Relaxed structures from a DFT study of these cases:
- a Ga dangling bond (backed by three N) with Si in place of the Ga near the interface of Al2SiO5 on GaN(0001)
- a Ga dangling bond (backed by three N) near the interface of Al2SiO5 on GaN(0001)

They can include metastable forms and reference structures, such as a clean host or a free molecule. Learned potentials proposed many of the starting structures, and made any amorphous part.

A periodic cell (Al30Ga74H3N75O76Si16, charge +1, net moment 1 μB), relaxed in HSE06:
274
Lattice="11.4785 0 0 -0.4415 11.47 0 0.5053 -0.5656 23.5528" pbc="T T T"
N 3.583 0.929 0.044
N 0.465 1.667 0.073
N 2.694 3.968 0.104
N 8.071 5.555 0.092
N 10.279 7.85 0.082
N 7.233 8.604 0.069
N 0.991 10.14 0.057
N 9.376 10.874 0.092
Ga 8.454 0.73 0.497
Ga 5.382 1.496 0.499
Ga 3.633 7.538 0.543
Ga 7.57 3.735 0.551
Ga 4.506 4.517 0.589
Ga 1.418 5.303 0.64
Ga 9.869 6.01 0.624
Ga 6.69 6.824 0.637
Ga 5.845 9.838 0.569
Ga 2.813 10.56 0.601
Ga 2.239 2.197 0.699
Ga 10.681 3.007 0.652
Ga 0.584 8.336 0.665
Ga 8.934 9.085 0.734
Ga -0.335 11.384 0.725
N 8.465 0.695 2.486
N 5.393 1.45 2.486
N 7.595 3.746 2.525
N 3.612 7.567 2.546
N 5.842 9.887 2.539
N 2.289 2.198 2.626
N 10.685 2.986 2.602
N 4.507 4.503 2.564
N 1.423 5.302 2.596
N 9.82 6.045 2.585
N 6.718 6.813 2.597
N 0.558 8.338 2.602
N 2.754 10.623 2.567
N -0.348 11.385 2.646
N 8.943 9.106 2.654
Ga 6.71 0.193 3.169
Ga 3.641 0.931 3.197
Ga 8.906 2.474 3.174
Ga 5.829 3.234 3.163
Ga 2.747 4.003 3.197
Ga 11.139 4.773 3.218
Ga 8.041 5.53 3.188
Ga 4.94 6.293 3.176
Ga 1.881 7.069 3.239
Ga 10.272 7.821 3.232
Ga 7.149 8.598 3.204
Ga 4.076 9.345 3.179
Ga 1.001 10.12 3.239
Ga 9.346 10.907 3.221
Ga 0.524 1.709 3.25
N 6.715 0.19 5.14
N 8.919 2.473 5.137
N 5.829 3.239 5.129
N 4.942 6.299 5.143
N 3.627 0.939 5.162
N 0.534 1.707 5.202
N 2.739 3.998 5.162
N 11.137 4.771 5.171
N 8.043 5.534 5.157
N 1.862 7.073 5.191
N 10.265 7.836 5.186
N 7.15 8.601 5.165
N 4.069 9.359 5.152
N 0.984 10.127 5.195
N 9.361 10.903 5.175
Ga 11.573 -0.078 5.817
Ga 8.476 0.702 5.783
Ga 5.386 1.465 5.775
Ga 2.308 2.219 5.808
Ga 10.682 2.988 5.784
Ga 7.591 3.744 5.763
Ga 4.506 4.518 5.77
Ga 1.428 5.279 5.793
Ga 9.813 6.047 5.778
Ga 6.702 6.808 5.766
Ga 3.638 7.575 5.795
Ga 0.549 8.35 5.828
Ga 8.92 9.109 5.766
Ga 5.824 9.875 5.784
Ga 2.754 10.628 5.815
N 8.49 0.699 7.745
N 5.376 1.471 7.729
N 10.688 2.993 7.742
N 7.594 3.741 7.724
N 4.498 4.524 7.73
N 1.427 5.284 7.745
N 9.823 6.061 7.74
N 6.7 6.815 7.736
N 3.633 7.572 7.747
N 8.923 9.109 7.732
N 11.562 -0.082 7.794
N 2.3 2.215 7.785
N 0.545 8.367 7.802
N 5.826 9.875 7.756
N 2.745 10.623 7.787
Ga 6.707 0.21 8.337
Ga 8.042 5.537 8.302
Ga 10.249 7.848 8.344
Ga 7.159 8.596 8.329
Ga 3.635 0.933 8.406
Ga 0.518 1.714 8.384
Ga 8.931 2.485 8.368
Ga 5.813 3.258 8.359
Ga 2.746 4.017 8.389
Ga 11.147 4.774 8.355
Ga 4.934 6.293 8.398
Ga 1.877 7.064 8.384
Ga 4.063 9.333 8.42
Ga 9.346 10.882 8.366
Ga 0.988 10.152 8.461
N 8.064 5.546 10.231
N 6.707 0.234 10.263
N 8.949 2.477 10.334
N 5.806 3.277 10.309
N 11.144 4.795 10.31
N 1.855 7.075 10.318
N 7.279 8.615 10.337
N 3.633 0.924 10.379
N 0.481 1.697 10.351
N 2.728 4.023 10.362
N 4.945 6.289 10.363
N 10.17 7.934 10.369
N 4.091 9.298 10.375
N 9.284 10.761 10.398
N 0.974 10.186 10.475
Ga 5.395 1.481 10.938
Ga 2.276 2.215 10.883
Ga 7.59 3.786 10.853
Ga 9.797 6.055 10.865
Ga 6.729 6.776 10.892
Ga 0.568 8.36 10.95
Si 8.901 9.083 10.906
Ga 5.847 9.908 10.9
Ga 11.491 -0.061 11.046
Ga 8.423 0.714 10.962
Ga 10.692 3.025 10.977
Ga 4.492 4.521 11.048
Ga 1.419 5.315 10.968
Ga 3.617 7.533 11.115
Ga 2.822 10.601 11.107
O 5.964 10.352 12.61
O 2.218 2.094 12.739
O 7.577 3.821 12.699
O 9.789 5.695 12.698
O 6.867 6.418 12.669
O 0.966 8.185 12.729
O 8.338 1.061 12.821
O 5.456 1.819 12.796
O 11.073 0.376 12.873
O 11.093 3.164 12.874
O 4.152 4.153 12.911
O 1.168 5.45 12.862
O 3.549 7.052 12.877
O 3.27 10.414 12.87
Al 7.114 2.252 13.419
Al 0.602 1.78 13.512
Al 11.122 4.833 13.5
Al 8.196 5.417 13.51
Al 3.855 2.228 13.597
Al 2.158 6.621 13.802
Al 9.497 0.143 13.862
O 8.153 10.015 13.888
Si 6.463 10.051 14.072
Si 0.546 8.799 14.16
Al 6.36 7.025 14.283
Si 4.284 4.743 14.446
O 10.471 8.854 14.355
O 1.325 10.175 14.449
Si 2.858 10.777 14.369
O 3.442 0.876 14.617
O 8.131 7.018 14.616
O 5.943 8.629 14.595
O 5.576 5.573 14.817
Al 8.841 8.613 14.834
O 8.809 4.466 14.852
O 7.14 2.4 15.086
O 4.099 3.231 15.127
O 2.965 5.497 15.102
O 1.14 7.518 15.051
O 6.545 -0.316 15.161
O 0.768 1.706 15.18
O 11.213 5.239 15.27
O 9.702 0.714 15.437
O 3.574 10.277 15.815
Si 9.787 4.744 16.033
Al 0.112 6.746 16.435
O 8.62 9.292 16.362
Al 5.649 -0.393 16.636
Al 1.108 0.856 16.581
Si 6.709 2.429 16.584
O 5.346 1.502 16.822
Al 3.686 2.391 16.75
O 10.114 3.358 16.85
O 0.806 10.607 16.88
Al 9.508 1.312 16.995
O 1.763 3.51 16.979
Al 2.779 5.03 16.981
O 9.71 6.102 16.953
O 6.615 3.877 17.23
O 2.735 0.989 17.292
O 11.173 8.184 17.33
O 1.477 6.189 17.419
Al 2.684 10.636 17.372
O 7.808 1.607 17.538
Al 11.707 3.239 17.709
O 4.022 3.876 17.741
O 3.901 6.594 17.7
O 6.718 6.762 17.743
Si 8.167 9.699 17.803
O 6.556 10.125 17.76
O 11.319 1.384 17.873
Si 0.417 9.432 17.946
O 9.395 -0.29 18.213
Al 8.439 6.715 18.227
O 2.042 9.049 18.169
O 4.239 10.79 18.188
Si 5.328 6.886 18.53
Al 2.432 7.324 18.455
Al 5.57 4.077 18.604
O 8.483 8.433 18.763
O 11.314 4.101 19.159
Al 5.458 10.049 19.211
O 11.263 10.186 19.189
Al 10.77 0.14 19.252
O 8.838 5.306 19.276
O 4.978 8.297 19.265
Al 7.544 1.725 19.403
O 9.164 2.545 19.485
O 6.198 2.808 19.648
O 5.381 5.577 19.559
Si 9.769 4.089 19.674
O 7.109 0.07 19.972
O 2.071 6.96 20.055
O 10.691 0.897 20.9
O 5.35 10.016 21.074
O 1.74 -0.373 21.319
O 1.418 2.573 21.332
O 10.136 3.82 21.301
O 2.322 4.73 21.331
O 9.389 7.301 21.321
O 7.657 1.971 21.357
O 4.607 2.621 21.428
O 6.348 7.491 21.366
O 2.921 9.037 21.384
O 8.032 9.834 21.354
Al 9.436 2.145 21.529
Si 6.237 2.933 21.524
O 6.687 4.476 21.513
Al 5.659 5.872 21.521
O 0.302 6.038 21.495
Si 2.406 6.36 21.506
O 4.044 6.68 21.517
Al 4.603 8.436 21.55
O 0.227 8.653 21.474
Si 6.754 10.789 21.48
Al 0.466 4.237 21.603
Al 7.925 8.124 21.726
Al 0.83 0.994 21.768
Al 3.049 3.211 21.81
Si 1.516 9.593 21.834
Si 10.874 7.32 21.878
H 4.034 0.365 22.579
H 8.537 5.004 22.626
H 9.888 10.227 22.628
N 7.175 -0.346 23.256
N 9.465 1.936 23.433
N 6.313 2.692 23.431
N 2.313 6.528 23.386
N 11.689 4.177 23.537
N 5.47 5.718 23.547
N 4.626 8.744 23.511

A periodic cell (Al30Ga74H3N75O76Si16), relaxed in HSE06:
274
Lattice="11.4785 0 0 -0.4415 11.47 0 0.5053 -0.5656 23.5528" pbc="T T T"
N 3.586 0.928 0.04
N 0.468 1.667 0.066
N 2.696 3.966 0.101
N 8.075 5.554 0.084
N 10.284 7.849 0.077
N 7.236 8.604 0.056
N 0.996 10.139 0.052
N 9.38 10.875 0.083
Ga 8.458 0.73 0.494
Ga 5.385 1.497 0.499
Ga 7.573 3.734 0.549
Ga 3.638 7.538 0.543
Ga 4.509 4.518 0.589
Ga 1.421 5.302 0.641
Ga 9.873 6.009 0.623
Ga 6.694 6.825 0.631
Ga 5.849 9.836 0.564
Ga 2.819 10.559 0.6
Ga 2.242 2.195 0.698
Ga 10.685 3.005 0.65
Ga 0.588 8.335 0.664
Ga 8.936 9.085 0.727
Ga -0.332 11.384 0.722
N 8.471 0.695 2.479
N 5.398 1.45 2.482
N 7.599 3.745 2.519
N 3.618 7.566 2.541
N 5.848 9.886 2.53
N 2.294 2.197 2.622
N 10.69 2.985 2.596
N 4.511 4.503 2.561
N 1.429 5.301 2.591
N 9.825 6.043 2.578
N 6.723 6.812 2.587
N 0.565 8.338 2.595
N 8.948 9.105 2.642
N 2.76 10.622 2.562
N -0.342 11.384 2.639
Ga 6.716 0.191 3.169
Ga 3.646 0.93 3.2
Ga 8.911 2.474 3.175
Ga 5.835 3.233 3.165
Ga 2.752 4.002 3.201
Ga 11.143 4.772 3.219
Ga 8.046 5.53 3.187
Ga 4.947 6.293 3.178
Ga 1.887 7.068 3.24
Ga 10.277 7.82 3.231
Ga 7.155 8.597 3.202
Ga 4.082 9.345 3.181
Ga 1.006 10.12 3.24
Ga 9.351 10.906 3.22
Ga 0.529 1.707 3.253
N 6.721 0.188 5.131
N 8.926 2.473 5.131
N 5.836 3.237 5.126
N 8.049 5.533 5.147
N 4.95 6.298 5.139
N 4.076 9.357 5.147
N 3.634 0.937 5.16
N 0.54 1.705 5.198
N 2.746 3.997 5.16
N 11.144 4.769 5.166
N 1.87 7.071 5.186
N 10.272 7.834 5.175
N 7.157 8.6 5.153
N 0.992 10.127 5.188
N 9.368 10.902 5.163
Ga 11.577 -0.082 5.824
Ga 8.484 0.698 5.787
Ga 5.395 1.461 5.779
Ga 2.314 2.216 5.813
Ga 10.688 2.986 5.788
Ga 7.599 3.744 5.767
Ga 4.513 4.518 5.775
Ga 1.434 5.279 5.798
Ga 9.819 6.047 5.78
Ga 6.711 6.811 5.773
Ga 3.645 7.575 5.8
Ga 0.554 8.349 5.831
Ga 8.927 9.107 5.773
Ga 5.835 9.872 5.79
Ga 2.76 10.624 5.821
N 8.497 0.696 7.734
N 5.384 1.469 7.727
N 10.697 2.99 7.74
N 7.602 3.74 7.721
N 4.506 4.523 7.729
N 1.435 5.285 7.746
N 9.83 6.057 7.727
N 6.711 6.816 7.73
N 3.642 7.572 7.747
N 8.933 9.107 7.714
N 5.838 9.872 7.749
N 11.572 -0.086 7.787
N 2.307 2.213 7.784
N 0.557 8.366 7.788
N 2.754 10.62 7.787
Ga 6.72 0.204 8.341
Ga 8.051 5.54 8.307
Ga 3.643 0.93 8.409
Ga 0.522 1.705 8.39
Ga 8.938 2.478 8.369
Ga 5.823 3.256 8.362
Ga 2.754 4.016 8.393
Ga 11.149 4.776 8.358
Ga 4.948 6.295 8.402
Ga 1.883 7.07 8.39
Ga 10.253 7.852 8.366
Ga 7.184 8.598 8.367
Ga 4.08 9.334 8.427
Ga 9.35 10.867 8.399
Ga 0.993 10.146 8.467
N 8.072 5.545 10.233
N 6.717 0.231 10.264
N 8.954 2.478 10.331
N 5.814 3.273 10.309
N 11.152 4.789 10.31
N 1.867 7.078 10.324
N 10.202 7.912 10.333
N 7.287 8.612 10.333
N 3.642 0.923 10.38
N 0.492 1.692 10.354
N 2.738 4.019 10.363
N 4.955 6.287 10.361
N 4.105 9.301 10.38
N 9.294 10.772 10.375
N 0.986 10.18 10.478
Ga 5.408 1.472 10.935
Ga 2.283 2.21 10.883
Ga 7.601 3.788 10.851
Ga 9.81 6.075 10.86
Ga 6.748 6.802 10.89
Ga 5.886 9.888 10.903
Ga 11.473 -0.079 11.04
Ga 8.451 0.694 10.95
Ga 10.698 3.02 10.97
Ga 4.505 4.524 11.044
Ga 1.426 5.315 10.96
Ga 0.548 8.351 10.954
Ga 3.63 7.534 11.11
Si 8.937 9.058 11.149
Ga 2.829 10.594 11.105
O 5.965 10.356 12.616
O 2.227 2.092 12.743
O 7.582 3.812 12.698
O 9.785 5.677 12.695
O 6.829 6.38 12.665
O 0.95 8.184 12.749
O 8.345 1.061 12.817
O 5.456 1.819 12.796
O 11.081 0.379 12.88
O 11.102 3.164 12.874
O 4.155 4.158 12.91
O 1.173 5.456 12.858
O 3.55 7.064 12.879
O 3.269 10.428 12.878
Al 7.119 2.245 13.411
Al 0.606 1.778 13.505
Al 11.128 4.835 13.484
Al 8.187 5.419 13.498
Al 3.861 2.232 13.595
Al 2.147 6.646 13.789
Al 9.501 0.139 13.855
O 8.118 10.06 13.995
Si 6.438 10.06 14.088
Si 0.539 8.811 14.179
Al 6.344 7.028 14.265
Si 4.272 4.754 14.441
Si 2.855 10.789 14.374
O 10.482 8.867 14.462
O 1.321 10.192 14.453
O 3.449 0.887 14.634
O 8.115 7.02 14.595
O 5.921 8.629 14.597
O 5.554 5.588 14.834
Al 8.824 8.615 14.819
O 8.767 4.476 14.865
O 7.123 2.386 15.084
O 4.088 3.241 15.127
O 2.949 5.502 15.096
O 1.148 7.531 15.07
O 6.48 -0.307 15.164
O 0.773 1.709 15.178
O 11.195 5.246 15.26
O 9.716 0.719 15.435
O 3.548 10.278 15.832
Si 9.769 4.751 16.022
Al 0.101 6.753 16.431
O 8.601 9.2 16.399
Al 5.612 -0.384 16.644
Al 1.08 0.828 16.566
Si 6.686 2.426 16.579
Al 3.644 2.395 16.74
O 5.318 1.51 16.835
O 10.104 3.361 16.836
O 0.78 10.585 16.887
Al 9.492 1.317 16.984
O 1.768 3.505 16.959
Al 2.775 5.034 16.962
O 9.699 6.106 16.95
O 6.603 3.873 17.228
O 2.703 0.981 17.294
O 1.468 6.181 17.414
O 11.17 8.154 17.392
Al 2.661 10.634 17.383
O 7.791 1.604 17.534
Al 11.704 3.234 17.678
O 4.006 3.878 17.741
O 3.893 6.602 17.699
O 6.711 6.762 17.751
Si 8.149 9.681 17.814
O 6.541 10.124 17.765
O 11.302 1.38 17.862
Si 0.403 9.423 17.971
O 9.382 -0.302 18.204
Al 8.436 6.724 18.224
O 2.032 9.049 18.189
O 4.218 10.792 18.203
Al 2.416 7.317 18.45
Si 5.319 6.886 18.532
Al 5.555 4.073 18.597
O 8.454 8.433 18.809
O 11.315 4.092 19.133
Al 10.753 0.144 19.241
Al 5.447 10.048 19.212
O 11.253 10.194 19.206
O 8.842 5.308 19.271
O 4.971 8.294 19.276
Al 7.539 1.729 19.396
O 9.161 2.544 19.473
O 6.194 2.812 19.647
O 5.37 5.573 19.558
Si 9.775 4.086 19.657
O 7.106 0.077 19.974
O 2.071 6.955 20.054
O 10.689 0.9 20.893
O 5.352 10.017 21.074
O 1.744 -0.373 21.317
O 1.42 2.571 21.327
O 10.145 3.817 21.285
O 2.325 4.727 21.329
O 9.394 7.301 21.319
O 7.66 1.979 21.352
O 4.608 2.619 21.427
O 6.35 7.489 21.359
O 2.924 9.037 21.377
O 8.035 9.839 21.353
Al 9.438 2.148 21.523
Si 6.239 2.935 21.52
O 6.688 4.478 21.509
Al 5.66 5.871 21.517
O 0.302 6.033 21.491
Si 2.409 6.357 21.505
O 4.045 6.679 21.514
Al 4.606 8.434 21.54
O 0.233 8.649 21.47
Si 6.755 10.792 21.479
Al 0.469 4.235 21.604
Al 7.928 8.127 21.71
Al 0.83 0.992 21.762
Al 3.051 3.208 21.809
Si 1.52 9.592 21.831
Si 10.878 7.318 21.875
H 4.038 0.365 22.575
H 8.543 5.003 22.618
H 9.891 10.229 22.619
N 7.177 -0.343 23.252
N 9.469 1.936 23.426
N 6.315 2.693 23.426
N 2.316 6.526 23.382
N 11.692 4.175 23.533
N 5.473 5.717 23.541
N 4.629 8.742 23.503
